Relaxed crystal structures

CaLa2Ru6P6 (Immm), relaxed in r2SCAN:
{"group": "Immm", "cell": {"a": 4.032, "b": 10.736, "c": 12.08}, "sites": [["Ca", "2a", 0, 0, 0], ["La", "4i", 0, 0, 0.3347], ["Ru", "4h", 0, 0.2599, 0.5], ["Ru", "8l", 0, 0.2442, 0.1667], ["P", "4g", 0, 0.3482, 0], ["P", "8l", 0, 0.3602, 0.3291]]}

Ca2La (Cmcm), relaxed in r2SCAN:
{"group": "Cmcm", "cell": {"a": 3.821, "b": 20.691, "c": 6.266}, "sites": [["Ca", "4c", 0, 0.0563, 0.25], ["Ca", "4c", 0, 0.3867, 0.25], ["La", "4c", 0, 0.7245, 0.25]]}

RuP (P21/c), relaxed in r2SCAN:
{"group": "P2_1/c", "cell": {"a": 8.773, "b": 5.529, "c": 6.913, "beta": 105.76}, "sites": [["Ru", "4e", 0.167, 0.0103, 0.9804], ["Ru", "4e", 0.4892, 0.0075, 0.279], ["Ru", "4e", 0.8071, 0.0115, 0.5873], ["P", "4e", 0.3977, 0.3061, 0.4644], ["P", "4e", 0.7303, 0.3103, 0.7768], ["P", "4e", 0.0617, 0.3122, 0.149]]}

La6P5 (C2/m), relaxed in r2SCAN:
{"group": "C2/m", "cell": {"a": 7.395, "b": 12.791, "c": 7.392, "beta": 109.52}, "sites": [["La", "4i", 0.2393, 0, 0.7592], ["La", "8j", 0.2413, 0.1733, 0.2444], ["P", "2a", 0, 0, 0], ["P", "4g", 0, 0.3343, 0], ["P", "4h", 0, 0.1666, 0.5]]}
